Relaxed point defects in LaMg10Ag2 (Fmmm)

Each is one defect in a periodic cell, named by the atoms that it adds and removes. Nearby atoms may have rearranged, and its site needn't be the most stable one. Unless it was free, the lattice is the bulk crystal's, which may come from another functional.

One Ag vacancy (Ag7La4Mg40), relaxed in r2SCAN:
51
Lattice="11.4081 0 0 5.704 7.1666 -7.2019 -22.8161 0 14.4039" pbc="T T T"
Mg 14.256 5.685 -5.586
Mg 8.534 5.682 -5.545
Mg 5.664 4.731 -4.614
Mg 11.4 4.75 -4.589
Mg 2.86 4.75 -2.613
Mg 8.596 4.731 -2.588
Mg 5.726 5.682 -1.657
Mg 0.004 5.685 -1.616
La 5.679 0 0.017
Mg -1.426 3.583 0
Mg 1.425 3.571 0.003
Mg 4.278 3.583 0
Mg 7.131 3.596 -0.003
Mg -2.856 1.481 1.616
Mg -5.706 5.675 1.629
Mg 0.006 5.683 1.613
Mg 2.83 1.484 1.657
Mg -5.712 2.417 2.613
Mg -0.04 2.436 2.588
Mg -2.848 4.732 2.601
Mg 2.846 4.741 2.604
Ag -4.278 0 3.601
Ag -1.372 0 3.583
Ag 4.224 0 3.619
Mg -8.516 2.436 4.614
Mg -2.844 2.417 4.589
Mg -5.708 4.732 4.601
Mg 0.006 4.741 4.598
Mg 0.022 1.484 5.545
Mg -5.7 1.481 5.586
Mg -8.562 5.683 5.589
Mg -2.85 5.675 5.573
La -2.827 0 7.185
Mg -12.834 3.583 7.202
Mg -9.981 3.571 7.199
Mg -7.13 3.583 7.202
Mg -4.279 3.596 7.205
La -8.537 0 7.257
Mg -11.41 1.491 8.831
Mg -5.698 1.484 8.815
Mg -14.266 2.426 9.806
Mg -8.552 2.434 9.803
Ag -15.686 0 10.803
Ag -12.833 0 10.818
Ag -9.982 0 10.803
Ag -7.131 0 10.788
Mg -17.106 2.426 11.8
Mg -11.412 2.434 11.803
Mg -19.962 1.491 12.775
Mg -14.266 1.484 12.791
La -11.427 0 14.349

One Mg vacancy (Ag8La4Mg39), relaxed in r2SCAN:
51
Lattice="11.4081 0 0 5.704 7.1666 -7.2019 -22.8161 0 14.4039" pbc="T T T"
Mg 8.542 5.689 -5.574
Mg 14.249 5.685 -5.6
Mg 5.698 4.738 -4.593
Mg 11.409 4.756 -4.603
Ag 7.132 7.163 -3.592
Mg 8.6 4.729 -2.579
Mg 2.872 4.755 -2.647
Mg 0.082 5.625 -1.601
Mg 5.705 5.671 -1.606
La 5.648 0.03 0
Mg -1.218 3.477 0
Mg 7.13 3.583 0
Mg 4.07 3.689 0
La -2.796 7.136 0
Mg -2.853 1.496 1.606
Mg 2.77 1.542 1.601
Mg 0.082 5.625 1.601
Mg -5.703 5.671 1.606
Mg -5.748 2.438 2.579
Mg -0.02 2.412 2.647
Mg -2.808 4.729 2.579
Mg 2.872 4.755 2.647
Ag -4.28 0.004 3.592
Ag -1.426 0 3.601
Ag 4.278 0 3.601
Ag -4.276 7.163 3.592
Mg -8.557 2.411 4.603
Mg -2.846 2.429 4.593
Mg -5.71 4.738 4.593
Mg 0.001 4.756 4.603
Mg -5.69 1.478 5.574
Mg 0.011 1.481 5.6
Mg -8.567 5.685 5.6
Mg -2.866 5.689 5.574
La -2.82 0.075 7.202
Mg -12.835 3.593 7.202
Mg -9.982 3.583 7.202
Mg -7.129 3.573 7.202
Mg -4.278 3.583 7.202
La -5.736 7.092 7.202
Mg -11.397 1.481 8.803
Mg -5.69 1.478 8.83
Mg -14.254 2.429 9.811
Mg -8.557 2.411 9.801
Ag -15.688 0.004 10.812
Ag -12.834 0 10.803
Ag -7.13 0 10.803
Mg -17.156 2.438 11.825
Mg -11.428 2.412 11.757
Mg -20.047 1.542 12.803
Mg -14.261 1.496 12.798

One La vacancy (Ag8La3Mg40), relaxed in r2SCAN:
51
Lattice="11.4081 0 0 5.704 7.1666 -7.2019 -22.8161 0 14.4039" pbc="T T T"
Mg 8.557 5.679 -5.594
Mg 14.259 5.679 -5.594
Mg 11.408 4.727 -4.586
Mg 5.704 4.8 -4.64
Mg 2.849 4.743 -2.607
Mg 8.559 4.743 -2.607
Mg 0 5.692 -1.633
Mg 5.704 5.661 -1.614
La 5.704 0 0
Mg 4.279 3.572 0
Mg 7.13 3.572 0
Mg -1.446 3.66 0
Mg 1.446 3.66 0
Mg -2.853 1.488 1.608
Mg 2.853 1.488 1.608
Mg -5.704 5.661 1.614
Mg 0 5.692 1.633
Mg -5.704 2.44 2.616
Mg 0 2.366 2.562
Mg -2.849 4.743 2.607
Mg 2.849 4.743 2.607
Ag -4.282 0 3.573
Ag 4.282 0 3.573
Ag -1.443 0 3.662
Ag 1.443 0 3.662
Mg -8.553 2.423 4.595
Mg -2.855 2.423 4.595
Mg 0 4.727 4.586
Mg -5.704 4.8 4.64
Mg -5.704 1.474 5.569
Mg 0 1.506 5.588
Mg -8.557 5.679 5.594
Mg -2.851 5.679 5.594
La -8.569 0 7.202
La -2.839 0 7.202
Mg -7.15 3.506 7.202
Mg -4.258 3.506 7.202
Mg -12.834 3.594 7.202
Mg -9.983 3.594 7.202
Mg -11.408 1.506 8.816
Mg -5.704 1.474 8.835
Mg -14.263 2.423 9.809
Mg -8.553 2.423 9.809
Ag -12.851 0 10.742
Ag -9.966 0 10.742
Ag -15.69 0 10.831
Ag -7.126 0 10.831
Mg -17.112 2.44 11.788
Mg -11.408 2.366 11.842
Mg -19.963 1.488 12.796
Mg -14.261 1.488 12.796
